Relaxed structures from a DFT study of an adlayer of CH3O on Si-terminated IrSi(011) (axes b < a < c)

They can include metastable forms and reference structures, such as a clean host or a free molecule. Learned potentials proposed many of the starting structures, and made any amorphous part.

A slab (C17H51Ir48O17Si48), relaxed in rev-vdW-DF2 with the first 48 atoms held:
181
Lattice="13.176 0 0 -5.5698 11.9409 0 0 0 25" pbc="T T F"
Si 6.923 2.416 6
Si -0.296 2.818 6
Si 2.237 5.401 6
Si 8.194 5.803 6
Si -2.449 8.386 6
Si 3.507 8.788 6
Si 6.04 11.371 6
Si -1.179 11.774 6
Ir 0.398 0.6 6.788
Ir 4.62 2.107 6.788
Ir 8.888 3.585 6.788
Ir -0.066 5.092 6.788
Ir 4.201 6.571 6.788
Ir 8.423 8.078 6.788
Ir -0.485 9.556 6.788
Ir 3.737 11.063 6.788
Ir 6.696 0.194 7.05
Ir 10.963 1.672 7.05
Ir 2.009 3.179 7.05
Ir 6.277 4.657 7.05
Ir -2.677 6.164 7.05
Ir 1.59 7.643 7.05
Ir 5.812 9.15 7.05
Ir -3.096 10.628 7.05
Si 2.703 0.961 7.837
Si 8.66 1.364 7.837
Si 11.193 3.947 7.837
Si 3.973 4.349 7.837
Si 6.506 6.932 7.837
Si -0.713 7.334 7.837
Si 1.82 9.917 7.837
Si 7.777 10.319 7.837
Si 12.434 0.724 8.916
Si 5.215 1.126 8.916
Si 7.747 3.709 8.916
Si 0.528 4.111 8.916
Si 3.061 6.694 8.916
Si 9.018 7.096 8.916
Si -1.625 9.68 8.916
Si 4.331 10.082 8.916
Ir 10.131 0.415 9.704
Ir 1.222 1.894 9.704
Ir 5.444 3.401 9.704
Ir 9.712 4.879 9.704
Ir 0.758 6.386 9.704
Ir 5.025 7.864 9.704
Ir -3.929 9.371 9.704
Ir 0.339 10.849 9.704
Ir 7.489 1.434 9.928
Ir 11.77 2.911 9.936
Ir -1.856 7.471 9.936
Ir 2.43 8.915 9.863
Ir 2.849 4.521 9.999
Ir 7.129 5.959 9.993
Ir 6.621 10.474 9.961
Ir -2.265 11.912 9.952
Si -1.171 5.217 10.614
Si 3.515 2.293 10.67
Si 9.491 2.582 10.747
Si 4.866 5.653 10.72
Si 7.257 8.297 10.7
Si 0.14 8.634 10.655
Si 2.687 11.184 10.749
Si -4.566 11.608 10.711
Si 0.05 1.979 11.843
Si 8.422 4.854 11.849
Si -3.445 8.196 11.786
Si -0.894 10.781 11.804
Si 6.116 2.174 11.884
Si 1.354 5.34 11.886
Si 3.867 8.076 11.856
Si 5.134 11.424 11.92
Ir -2.641 5.984 12.341
Ir 1.421 7.602 12.366
Ir -3.287 10.493 12.418
Ir 1.096 11.815 12.45
Ir 4.005 0.973 12.529
Ir 2.126 3.149 12.456
Ir 6.019 4.426 12.465
Ir 7.859 7.064 12.55
Ir -0.577 4.178 12.624
Ir -1.233 8.553 12.592
Ir 6.003 9.196 12.568
Ir 3.608 5.84 12.673
Ir 3.361 10.232 12.733
Ir 7.447 11.757 12.729
Ir 10.94 1.755 12.754
Ir 8.395 2.742 12.754
Si -0.455 6.427 13.492
Si 10.268 3.994 13.636
Si 4.165 3.589 13.73
Si 1.987 0.486 13.888
Si 8.147 9.665 13.888
O 1.878 9.01 14.231
Si 0.905 10.456 14.321
O 4.395 1.98 14.369
O 1.667 2.147 14.398
O 8.257 7.986 14.433
O 5.246 8.213 14.442
O 6.339 5.799 14.526
O -0.6 9.589 14.468
Si 4.798 6.54 14.562
H -0.163 3.115 14.68
H 6.399 1.554 14.789
H -2.91 7.534 14.809
Si 10.262 1.173 14.937
H -0.091 1.422 15.213
C 0.478 2.354 15.164
H 9.074 6.296 15.228
O -0.29 6.497 15.168
H 2.338 7.263 15.196
C 9.273 7.366 15.24
C 5.422 1.614 15.287
O 8.671 1.663 15.273
O 9.955 4.205 15.256
O 4.082 4.268 15.282
H 7.813 4.581 15.253
H 1.359 5.211 15.254
H -2.474 9.579 15.275
O 8.002 10.385 15.411
O 4.729 11.499 15.397
O -2.967 11.899 15.361
C 2.027 8.272 15.46
H 5.976 9.794 15.516
C 6.93 5.11 15.63
C -1.442 9.472 15.618
H 5.155 0.632 15.69
C 5.668 8.77 15.698
C 0.55 5.607 15.89
O 1.232 10.99 15.861
H 6.212 4.391 16.044
H 1.06 8.224 15.975
H 5.447 2.357 16.096
O 4.269 6.628 16.145
H 6.497 8.17 16.096
H -1.275 8.494 16.098
H 2.788 8.742 16.09
O 11.108 1.914 16.207
H 0.752 2.701 16.171
H 2.577 3.168 16.179
H -2.095 5.705 16.178
H -0.031 4.765 16.288
H 9.219 7.755 16.267
H -1.238 10.291 16.312
C 3.352 3.893 16.43
C 10.533 4.779 16.408
H 7.23 5.826 16.414
H 4.834 8.748 16.401
H 7.661 3.003 16.478
C 8.245 2.081 16.563
H 3.441 10.402 16.566
C 2.591 0.513 16.654
H 3.232 1.4 16.723
H 0.998 6.152 16.738
C 8.293 10.023 16.739
C 4.218 11.162 16.682
H 11.208 4.052 16.882
H 2.89 4.787 16.869
H -3.8 9.901 16.9
H 1.577 0.784 16.992
H 7.602 1.308 17.017
H 12.223 0.398 17.116
H 9.72 5.004 17.121
H 7.789 9.094 17.051
H 9.338 0.076 17.203
H 9.099 2.288 17.226
H 4.025 3.449 17.189
C 0.924 10.756 17.217
C 11.73 1.358 17.339
H 5.02 10.762 17.324
H 0.617 9.718 17.422
H 7.942 10.825 17.407
H -2.585 11.701 17.36
C 4.728 6.44 17.458
H 5.085 5.415 17.643
H 0.116 11.432 17.553
H -0.678 2.061 17.709
H 5.547 7.135 17.716
H 1.815 10.973 17.827
H 3.887 6.637 18.147
H 11.01 1.192 18.162

A slab (C17H51Ir48O17Si48), relaxed in rev-vdW-DF2 with the first 48 atoms held:
181
Lattice="13.176 0 0 -5.5698 11.9409 0 0 0 25" pbc="T T F"
Si 6.923 2.416 6
Si -0.296 2.818 6
Si 2.237 5.401 6
Si 8.194 5.803 6
Si -2.449 8.386 6
Si 3.507 8.788 6
Si 6.04 11.371 6
Si -1.179 11.774 6
Ir 0.398 0.6 6.788
Ir 4.62 2.107 6.788
Ir 8.888 3.585 6.788
Ir -0.066 5.092 6.788
Ir 4.201 6.571 6.788
Ir 8.423 8.078 6.788
Ir -0.485 9.556 6.788
Ir 3.737 11.063 6.788
Ir 6.696 0.194 7.05
Ir 10.963 1.672 7.05
Ir 2.009 3.179 7.05
Ir 6.277 4.657 7.05
Ir -2.677 6.164 7.05
Ir 1.59 7.643 7.05
Ir 5.812 9.15 7.05
Ir -3.096 10.628 7.05
Si 2.703 0.961 7.837
Si 8.66 1.364 7.837
Si 11.193 3.947 7.837
Si 3.973 4.349 7.837
Si 6.506 6.932 7.837
Si -0.713 7.334 7.837
Si 1.82 9.917 7.837
Si 7.777 10.319 7.837
Si 12.434 0.724 8.916
Si 5.215 1.126 8.916
Si 7.747 3.709 8.916
Si 0.528 4.111 8.916
Si 3.061 6.694 8.916
Si 9.018 7.096 8.916
Si -1.625 9.68 8.916
Si 4.331 10.082 8.916
Ir 10.131 0.415 9.704
Ir 1.222 1.894 9.704
Ir 5.444 3.401 9.704
Ir 9.712 4.879 9.704
Ir 0.758 6.386 9.704
Ir 5.025 7.864 9.704
Ir -3.929 9.371 9.704
Ir 0.339 10.849 9.704
Ir 7.489 1.434 9.927
Ir 11.77 2.911 9.936
Ir -1.856 7.471 9.936
Ir 2.43 8.915 9.864
Ir 2.849 4.521 9.998
Ir 7.129 5.959 9.993
Ir 6.621 10.474 9.96
Ir -2.266 11.912 9.952
Si -1.171 5.217 10.613
Si 3.515 2.292 10.67
Si 9.491 2.583 10.746
Si 4.866 5.652 10.719
Si 7.257 8.297 10.7
Si 0.14 8.634 10.655
Si 2.687 11.185 10.748
Si -4.566 11.608 10.711
Si 0.05 1.978 11.843
Si 8.421 4.853 11.849
Si -3.445 8.196 11.786
Si -0.894 10.781 11.803
Si 6.116 2.174 11.883
Si 1.355 5.34 11.885
Si 3.867 8.075 11.856
Si 5.135 11.425 11.92
Ir -2.642 5.984 12.341
Ir 1.421 7.602 12.365
Ir -3.286 10.493 12.418
Ir 1.096 11.815 12.449
Ir 4.005 0.973 12.529
Ir 2.125 3.149 12.455
Ir 6.019 4.425 12.464
Ir 7.859 7.064 12.549
Ir -0.577 4.178 12.623
Ir -1.233 8.553 12.591
Ir 6.003 9.196 12.568
Ir 3.608 5.84 12.671
Ir 3.363 10.233 12.731
Ir 7.448 11.757 12.73
Ir 10.942 1.756 12.752
Ir 8.395 2.741 12.753
Si -0.456 6.427 13.491
Si 10.268 3.994 13.634
Si 4.166 3.59 13.729
Si 1.987 0.486 13.888
Si 8.148 9.664 13.888
O 1.878 9.014 14.229
Si 0.902 10.457 14.32
O 4.394 1.98 14.369
O 1.668 2.148 14.396
O 8.258 7.985 14.433
O 5.245 8.213 14.441
O 6.338 5.8 14.527
O -0.6 9.588 14.47
Si 4.796 6.54 14.561
H -0.158 3.122 14.681
H 6.396 1.553 14.792
H -2.908 7.535 14.808
Si 10.265 1.171 14.933
H -0.092 1.428 15.21
C 0.48 2.359 15.164
H 9.076 6.294 15.223
O -0.294 6.497 15.167
H 2.337 7.267 15.194
C 9.274 7.364 15.238
C 5.419 1.614 15.289
O 8.672 1.658 15.267
O 9.953 4.201 15.255
O 4.084 4.269 15.281
H 7.813 4.589 15.26
H 1.354 5.211 15.253
H -2.475 9.581 15.278
O 8.006 10.383 15.413
O 4.735 11.496 15.394
O -2.965 11.901 15.361
C 2.023 8.276 15.458
H 5.982 9.79 15.517
C 6.93 5.118 15.634
C -1.442 9.471 15.62
H 5.152 0.633 15.692
C 5.669 8.767 15.698
C 0.549 5.611 15.891
O 1.233 10.992 15.859
H 1.055 8.225 15.969
H 5.444 2.359 16.096
H 6.213 4.399 16.05
O 4.264 6.63 16.143
H 6.493 8.162 16.098
H -1.277 8.492 16.098
H 2.781 8.747 16.093
O 11.11 1.911 16.205
H 0.757 2.702 16.172
H 2.581 3.163 16.171
H -2.1 5.702 16.177
H -0.033 4.771 16.295
H 9.22 7.75 16.266
H -1.236 10.289 16.316
C 3.351 3.891 16.427
C 10.528 4.778 16.407
H 7.227 5.837 16.415
H 4.833 8.749 16.399
H 7.65 2.994 16.465
C 8.243 2.079 16.555
H 3.445 10.402 16.562
C 2.584 0.51 16.656
H 3.225 1.396 16.732
H 1 6.159 16.735
C 8.292 10.015 16.74
C 4.222 11.162 16.679
H 11.2 4.051 16.885
H 2.882 4.784 16.863
H -3.802 9.892 16.905
H 1.568 0.778 16.989
H 7.608 1.301 17.013
H 7.788 9.084 17.046
H 12.234 0.395 17.104
H 9.711 5.006 17.116
H 9.343 0.076 17.199
H 9.096 2.298 17.216
H 4.022 3.45 17.189
C 0.929 10.756 17.216
C 11.737 1.353 17.334
H 5.024 10.76 17.322
H 0.628 9.716 17.421
H 7.937 10.814 17.411
H -2.596 11.695 17.362
C 4.715 6.44 17.459
H 5.081 5.417 17.641
H 0.119 11.427 17.555
H -0.675 2.057 17.705
H 5.527 7.141 17.724
H 1.82 10.979 17.824
H 3.869 6.626 18.143
H 11.019 1.179 18.157

A slab (C17H51Ir48O17Si48), relaxed in rev-vdW-DF2 with the first 48 atoms held:
181
Lattice="13.176 0 0 -5.5698 11.9409 0 0 0 25" pbc="T T F"
Si 6.923 2.416 6
Si -0.296 2.818 6
Si 2.237 5.401 6
Si 8.194 5.803 6
Si -2.449 8.386 6
Si 3.507 8.788 6
Si 6.04 11.371 6
Si -1.179 11.774 6
Ir 0.398 0.6 6.788
Ir 4.62 2.107 6.788
Ir 8.888 3.585 6.788
Ir -0.066 5.092 6.788
Ir 4.201 6.571 6.788
Ir 8.423 8.078 6.788
Ir -0.485 9.556 6.788
Ir 3.737 11.063 6.788
Ir 6.696 0.194 7.05
Ir 10.963 1.672 7.05
Ir 2.009 3.179 7.05
Ir 6.277 4.657 7.05
Ir -2.677 6.164 7.05
Ir 1.59 7.643 7.05
Ir 5.812 9.15 7.05
Ir -3.096 10.628 7.05
Si 2.703 0.961 7.837
Si 8.66 1.364 7.837
Si 11.193 3.947 7.837
Si 3.973 4.349 7.837
Si 6.506 6.932 7.837
Si -0.713 7.334 7.837
Si 1.82 9.917 7.837
Si 7.777 10.319 7.837
Si 12.434 0.724 8.916
Si 5.215 1.126 8.916
Si 7.747 3.709 8.916
Si 0.528 4.111 8.916
Si 3.061 6.694 8.916
Si 9.018 7.096 8.916
Si -1.625 9.68 8.916
Si 4.331 10.082 8.916
Ir 10.131 0.415 9.704
Ir 1.222 1.894 9.704
Ir 5.444 3.401 9.704
Ir 9.712 4.879 9.704
Ir 0.758 6.386 9.704
Ir 5.025 7.864 9.704
Ir -3.929 9.371 9.704
Ir 0.339 10.849 9.704
Ir 7.476 1.439 9.93
Ir 2.801 4.467 9.902
Ir -1.869 7.456 9.891
Ir 6.605 10.431 9.898
Ir 11.784 2.948 9.989
Ir 7.111 5.928 9.971
Ir 2.44 8.962 10.008
Ir -2.256 11.91 9.982
Si -1.167 5.252 10.634
Si 3.517 2.285 10.667
Si 9.462 2.608 10.698
Si 4.805 5.624 10.671
Si 7.286 8.248 10.655
Si 0.134 8.623 10.714
Si 2.625 11.25 10.736
Si -4.562 11.572 10.698
Si -0.012 1.872 11.762
Si 8.443 4.83 11.808
Si 1.326 5.25 11.834
Si 3.748 7.956 11.845
Si -3.432 8.167 11.784
Si 5.12 11.224 11.808
Si 6.084 2.075 11.886
Si -0.969 10.799 11.863
Ir 5.963 4.334 12.396
Ir -2.569 5.934 12.399
Ir 4.087 1.062 12.544
Ir 2.085 2.993 12.458
Ir 7.915 7.003 12.524
Ir 1.282 7.46 12.48
Ir 5.937 8.943 12.508
Ir -3.415 10.386 12.475
Ir 1.055 11.713 12.529
Ir 10.828 1.615 12.552
Ir -0.581 3.984 12.556
Ir 3.589 5.754 12.639
Ir -1.272 8.577 12.576
Ir 3.281 10.123 12.645
Ir 8.354 2.738 12.713
Ir 7.336 11.666 12.653
Si 10.315 3.861 13.586
Si 4.034 3.598 13.816
Si -0.665 6.569 13.842
Si 1.238 1.198 13.888
Si 5.263 7.005 13.867
Si 7.865 9.574 13.901
O 6.487 5.714 14.054
O 2.445 0.026 14.259
O -0.159 4.994 14.422
O 8.232 7.918 14.429
O 1.807 8.978 14.391
O 4.426 2.01 14.452
Si 0.95 10.488 14.547
O 3.894 11.117 14.482
Si 10.002 0.825 14.573
H 1.88 5.361 14.72
H 6.363 1.309 14.755
H 9.738 6.615 14.931
H -2.96 8.332 14.92
H 7.981 4.72 15.047
O -0.573 9.913 15.006
O 8.626 1.644 15.097
H 4.18 9.19 15.094
C 1.029 4.879 15.219
H 2.716 7.337 15.203
C 9.414 7.629 15.186
C 5.573 1.84 15.295
O 10.341 4.081 15.254
O 4.028 4.354 15.349
C 7.088 5.309 15.292
O 0.834 1.826 15.38
H 1.225 3.815 15.366
O -0.909 7.19 15.399
C 4.422 10.185 15.44
O 5.182 7.434 15.482
C 2.041 8.133 15.534
O 7.853 10.221 15.472
H 5.509 10.279 15.493
H -1.539 11.612 15.46
H -1.269 2.74 15.59
H 5.936 2.824 15.603
C -2.582 11.873 15.576
O 10.993 0.704 15.911
H 6.36 4.711 15.856
H 7.367 6.199 15.869
H 1.091 7.693 15.858
O 1.559 11.143 15.963
H 2.911 0.896 16.084
C 11.341 3.519 16.105
H -3.135 11.105 16.133
H 5.268 1.265 16.184
H 0.845 5.376 16.184
H 7.895 3.159 16.283
H 9.172 7.694 16.256
H 2.506 8.702 16.349
C 8.315 2.154 16.386
H 3.1 2.819 16.439
H -1.132 4.283 16.442
H -2.182 5.901 16.439
H -1.936 9.257 16.384
C -0.916 9.651 16.362
H 3.958 10.358 16.42
H 7.153 8.55 16.534
H 0.262 0.256 16.628
C 3.625 3.775 16.58
C -1.388 6.638 16.607
C 0.572 1.305 16.674
H 3.811 6.385 16.658
C 4.745 6.955 16.734
C 7.6 9.543 16.693
H -0.246 8.922 16.828
H 7.581 1.503 16.881
H 9.2 2.241 17.022
H 10.847 3.107 16.996
H -0.903 10.573 16.963
H -0.223 1.903 17.136
H 2.941 4.464 17.104
H 4.5 3.604 17.234
H -0.574 6.168 17.191
H 5.505 6.307 17.203
H -1.799 7.446 17.233
C 10.744 0.445 17.275
H 1.47 1.397 17.311
H 8.535 9.442 17.275
H 6.898 10.135 17.299
H 4.581 7.825 17.395
C 1.528 10.985 17.362
H 9.692 0.22 17.49
H 5.776 11.528 17.611
H 1.344 9.949 17.687
H 2.499 11.294 17.784
H 0.755 11.629 17.82
H 11.035 1.314 17.89

A slab (C20H60Ir48O20Si48), relaxed in rev-vdW-DF2 with the first 48 atoms held:
196
Lattice="13.176 0 0 -5.5698 11.9409 0 0 0 25" pbc="T T F"
Si 6.923 2.416 6
Si -0.296 2.818 6
Si 2.237 5.401 6
Si 8.194 5.803 6
Si -2.449 8.386 6
Si 3.507 8.788 6
Si 6.04 11.371 6
Si -1.179 11.774 6
Ir 0.398 0.6 6.788
Ir 4.62 2.107 6.788
Ir 8.888 3.585 6.788
Ir -0.066 5.092 6.788
Ir 4.201 6.571 6.788
Ir 8.423 8.078 6.788
Ir -0.485 9.556 6.788
Ir 3.737 11.063 6.788
Ir 6.696 0.194 7.05
Ir 10.963 1.672 7.05
Ir 2.009 3.179 7.05
Ir 6.277 4.657 7.05
Ir -2.677 6.164 7.05
Ir 1.59 7.643 7.05
Ir 5.812 9.15 7.05
Ir -3.096 10.628 7.05
Si 2.703 0.961 7.837
Si 8.66 1.364 7.837
Si 11.193 3.947 7.837
Si 3.973 4.349 7.837
Si 6.506 6.932 7.837
Si -0.713 7.334 7.837
Si 1.82 9.917 7.837
Si 7.777 10.319 7.837
Si 12.434 0.724 8.916
Si 5.215 1.126 8.916
Si 7.747 3.709 8.916
Si 0.528 4.111 8.916
Si 3.061 6.694 8.916
Si 9.018 7.096 8.916
Si -1.625 9.68 8.916
Si 4.331 10.082 8.916
Ir 10.131 0.415 9.704
Ir 1.222 1.894 9.704
Ir 5.444 3.401 9.704
Ir 9.712 4.879 9.704
Ir 0.758 6.386 9.704
Ir 5.025 7.864 9.704
Ir -3.929 9.371 9.704
Ir 0.339 10.849 9.704
Ir 7.115 5.934 9.947
Ir 7.54 1.539 10.014
Ir -1.354 2.985 9.951
Ir 2.843 4.529 10.04
Ir -1.794 7.515 10.046
Ir 2.426 8.932 9.977
Ir 6.64 10.466 9.957
Ir -2.259 11.917 9.963
Si 3.482 2.316 10.714
Si 9.568 2.664 10.731
Si 7.296 8.265 10.657
Si 2.586 11.266 10.732
Si -4.514 11.59 10.734
Si -1.145 5.261 10.795
Si 4.87 5.643 10.78
Si 0.212 8.624 10.858
Si 0.071 2.048 11.813
Si 6.015 2.469 11.84
Si 8.543 5.053 11.846
Si -3.275 8.398 11.828
Si -0.839 11.085 11.845
Si 5.154 11.347 11.807
Si 1.36 5.584 11.863
Si 3.827 7.973 11.863
Ir 11.007 1.634 12.415
Ir 5.787 9.136 12.445
Ir 6.688 0.288 12.547
Ir 6.302 4.71 12.494
Ir -2.65 6.195 12.48
Ir -3.077 10.598 12.494
Ir 7.943 7.432 12.643
Ir 4.101 1.475 12.704
Ir 1.639 7.783 12.662
Ir 3.231 10.436 12.734
Ir 7.512 11.684 12.732
Ir 8.402 2.704 12.753
Ir 1.916 3.167 12.8
Ir 3.657 5.638 12.791
Ir -0.922 8.849 12.936
Ir -0.469 4.631 12.968
Si 8.821 0.555 13.944
Si 7.832 9.505 13.858
Si 4.052 3.457 14.026
Si 1.333 1.107 14.075
Si -0.62 6.71 14.087
O 10.457 0.963 14.414
O 0.775 3.77 14.409
O 9.728 5.379 14.4
O 4.965 8.217 14.398
O -3.746 9.891 14.448
Si 9.629 3.684 14.455
O 5.631 4.001 14.46
O 0.133 11.614 14.518
O 2.817 0.496 14.594
O 11.281 3.435 14.61
O 1.032 6.891 14.617
H -2.964 7.979 14.574
H 6.012 11.174 14.61
Si 4.778 6.529 14.696
H 8.367 6.906 14.727
Si 0.182 9.935 14.737
H 7.208 2.765 14.877
H 4.004 9.965 14.882
C 11.205 0.065 15.224
C -3.15 8.848 15.21
C 8.927 6.129 15.284
O 1.755 9.747 15.279
H 4.865 1.333 15.37
C 6.522 3.444 15.399
H 2.12 5.051 15.367
C 4.45 9.091 15.384
O 7.205 9.331 15.429
O 6.234 6.279 15.492
O 8.36 0.357 15.559
C 5.654 0.616 15.594
H 12.038 0.618 15.649
O 0.63 1.327 15.602
O 3.58 3.014 15.601
C 1.269 4.402 15.573
O -1.323 6.455 15.594
H -2.215 9.196 15.627
H 6.618 1.09 15.668
H 8.194 5.479 15.74
H 7.055 4.279 15.839
H -1.867 11.082 15.807
H -0.41 3.044 15.899
H 3.667 8.571 15.925
C -2.615 11.854 15.884
C -1.452 3.288 15.959
O 9.091 3.398 16.001
H 0.432 4.962 15.996
O 3.744 6.311 16.009
H 9.554 6.597 16.044
C 1.254 7.294 15.966
H 2.219 7.761 16.011
H -3.842 8.567 16.011
H 4.996 11.585 16.006
H 5.234 9.415 16.071
H 5.995 2.901 16.18
O -0.58 9.695 16.237
H -3.545 11.393 16.213
H 1.557 3.626 16.282
H 0.48 7.974 16.31
H 7.784 11.101 16.341
H 11.201 2.455 16.445
H 5.434 0.115 16.54
H -1.611 4.21 16.534
H 3.272 0.671 16.611
H 1.259 6.41 16.609
H 7.558 7.368 16.647
C 2.014 10.043 16.644
C 7.489 10.076 16.585
C 6.581 6.877 16.727
C 8.755 0.844 16.815
H 9.67 1.438 16.772
H 3.081 10.236 16.766
C 3.946 3.433 16.891
H 4.69 4.236 16.889
C 0.903 1.497 16.979
C -1.459 6.705 16.964
H 1.484 10.931 16.996
H 5.877 7.651 17.057
H 7.954 1.472 17.247
H 1.883 1.945 17.169
H -1.813 7.726 17.158
H 8.289 9.614 17.196
H 6.586 10.123 17.225
C 9.103 3.858 17.323
H 1.746 9.196 17.3
H 0.133 2.144 17.431
H 3.06 3.803 17.438
H 9.519 4.869 17.428
H -2.2 6.009 17.389
C 3.744 6.492 17.409
H 8.927 0.004 17.511
H 0.864 0.531 17.512
H 4.353 2.572 17.46
H 6.646 6.101 17.515
H -0.523 6.546 17.526
C -0.819 9.93 17.598
H 8.069 3.879 17.718
H 3.783 7.56 17.693
H 2.808 6.074 17.815
H -1.909 9.914 17.791
H 4.577 5.978 17.908
H -0.432 10.902 17.947
H 9.694 3.18 17.965
H -0.35 9.143 18.214

A slab (C20H60Ir48O20Si48), relaxed in rev-vdW-DF2 with the first 48 atoms held:
196
Lattice="13.176 0 0 -5.5698 11.9409 0 0 0 25" pbc="T T F"
Si 6.923 2.416 6
Si -0.296 2.818 6
Si 2.237 5.401 6
Si 8.194 5.803 6
Si -2.449 8.386 6
Si 3.507 8.788 6
Si 6.04 11.371 6
Si -1.179 11.774 6
Ir 0.398 0.6 6.788
Ir 4.62 2.107 6.788
Ir 8.888 3.585 6.788
Ir -0.066 5.092 6.788
Ir 4.201 6.571 6.788
Ir 8.423 8.078 6.788
Ir -0.485 9.556 6.788
Ir 3.737 11.063 6.788
Ir 6.696 0.194 7.05
Ir 10.963 1.672 7.05
Ir 2.009 3.179 7.05
Ir 6.277 4.657 7.05
Ir -2.677 6.164 7.05
Ir 1.59 7.643 7.05
Ir 5.812 9.15 7.05
Ir -3.096 10.628 7.05
Si 2.703 0.961 7.837
Si 8.66 1.364 7.837
Si 11.193 3.947 7.837
Si 3.973 4.349 7.837
Si 6.506 6.932 7.837
Si -0.713 7.334 7.837
Si 1.82 9.917 7.837
Si 7.777 10.319 7.837
Si 12.434 0.724 8.916
Si 5.215 1.126 8.916
Si 7.747 3.709 8.916
Si 0.528 4.111 8.916
Si 3.061 6.694 8.916
Si 9.018 7.096 8.916
Si -1.625 9.68 8.916
Si 4.331 10.082 8.916
Ir 10.131 0.415 9.704
Ir 1.222 1.894 9.704
Ir 5.444 3.401 9.704
Ir 9.712 4.879 9.704
Ir 0.758 6.386 9.704
Ir 5.025 7.864 9.704
Ir -3.929 9.371 9.704
Ir 0.339 10.849 9.704
Ir -1.354 2.985 9.95
Ir 7.539 1.542 10.006
Ir 7.112 5.933 9.957
Ir 2.421 8.926 9.977
Ir 6.64 10.465 9.955
Ir -2.258 11.919 9.963
Ir 2.852 4.537 10.053
Ir -1.791 7.516 10.052
Si 3.479 2.322 10.711
Si 9.567 2.667 10.728
Si 7.296 8.265 10.667
Si 2.589 11.266 10.705
Si -4.512 11.592 10.72
Si -1.144 5.262 10.796
Si 4.885 5.633 10.818
Si 0.207 8.626 10.877
Si 0.073 2.068 11.813
Si 6 2.466 11.83
Si 8.541 5.043 11.848
Si -3.277 8.388 11.835
Si -0.859 11.092 11.844
Si 5.152 11.351 11.803
Si 1.366 5.577 11.867
Si 3.825 7.956 11.855
Ir 11.003 1.634 12.407
Ir 5.773 9.145 12.442
Ir 6.685 0.269 12.496
Ir 6.316 4.682 12.543
Ir -2.656 6.189 12.48
Ir -3.088 10.584 12.493
Ir 4.089 1.487 12.701
Ir 8.378 2.676 12.735
Ir 7.936 7.434 12.656
Ir 1.64 7.774 12.669
Ir 3.222 10.423 12.701
Ir 7.513 11.688 12.706
Ir 1.911 3.173 12.82
Ir 3.671 5.615 12.837
Ir -0.476 4.646 12.975
Ir -0.905 8.878 12.976
Si 8.819 0.532 13.929
Si 7.813 9.512 13.855
Si 1.317 1.109 14.056
Si 4.114 3.448 14.07
Si -0.61 6.724 14.1
O 10.456 0.957 14.399
Si 9.566 3.663 14.439
O 0.751 3.773 14.422
O 9.716 5.359 14.387
O 4.791 8.299 14.426
O 2.817 0.466 14.501
O 5.772 3.702 14.519
O -3.773 9.908 14.455
O 0.212 11.688 14.504
O 11.221 3.417 14.615
O 1.051 6.869 14.626
H -2.909 8.036 14.615
H 5.711 11.008 14.593
Si 4.734 6.609 14.674
H 8.439 6.941 14.73
Si 0.182 10.006 14.779
C 11.221 0.013 15.14
H 3.882 10.017 15.074
H 6.608 1.494 15.194
C -3.15 8.898 15.241
H 12.214 0.431 15.281
C 8.973 6.147 15.283
O 6.287 6.448 15.28
H 4.858 1.34 15.422
H 2.107 5 15.436
O 7.164 9.367 15.419
O 1.726 9.769 15.373
O 8.368 0.275 15.539
C 5.808 0.812 15.469
C 4.394 9.143 15.493
O 0.709 1.352 15.606
O 3.532 2.998 15.593
C 1.226 4.378 15.607
O -1.345 6.501 15.603
H -2.24 9.294 15.673
C 3.022 0.023 15.83
H 8.229 5.531 15.767
H -1.653 11.367 15.822
H -0.469 2.991 15.898
C 6.152 3.899 15.879
H 7.117 4.375 15.88
C -1.509 3.257 15.957
O 8.936 3.39 15.958
H 0.396 4.963 16.008
H 9.639 6.595 16.021
C 1.295 7.288 15.964
H 2.265 7.752 15.991
H -3.84 8.59 16.035
O 3.838 6.256 16.066
H 3.689 8.595 16.112
H 5.249 9.449 16.096
H 5.167 11.768 16.108
H -3.369 11.326 16.16
H 1.462 3.585 16.318
H 0.532 7.982 16.309
O -0.603 9.772 16.273
H 11.128 2.435 16.447
H 6.25 2.927 16.38
H 5.429 4.519 16.41
H 5.986 0.427 16.482
H 3.134 0.868 16.514
H -1.64 4.183 16.535
H -4.995 10.851 16.457
H 1.299 6.413 16.621
C 6.597 6.911 16.583
H 7.586 7.379 16.579
C 7.504 10.008 16.617
H 9.633 1.447 16.706
C 8.741 0.82 16.773
C 1.95 10.027 16.75
H 3.015 10.204 16.913
C 0.536 1.276 16.995
C 3.621 3.097 16.989
C -1.35 6.699 16.991
H 5.898 7.668 16.955
H 6.593 10.391 17.117
H 1.423 10.912 17.116
H 12.716 0.864 17.234
H 7.922 1.437 17.186
C 9.07 3.848 17.282
H 3.662 4.136 17.333
H 6.618 6.067 17.3
H -1.213 7.754 17.259
H 7.987 9.307 17.328
H 2.729 2.636 17.444
H 4.5 2.56 17.388
H 9.651 4.776 17.364
H -2.322 6.375 17.404
H 1.651 9.168 17.378
H 8.948 0.011 17.496
H 1.294 0.646 17.485
H 0.587 2.278 17.454
H -0.572 6.103 17.502
C 3.813 6.475 17.461
C -0.914 10.168 17.584
H 8.065 4.035 17.705
H 3.895 7.542 17.732
H -1.991 9.999 17.774
H -0.703 11.233 17.777
H 9.561 3.085 17.909
H 2.851 6.106 17.857
H 4.619 5.934 17.982
H -0.34 9.568 18.313
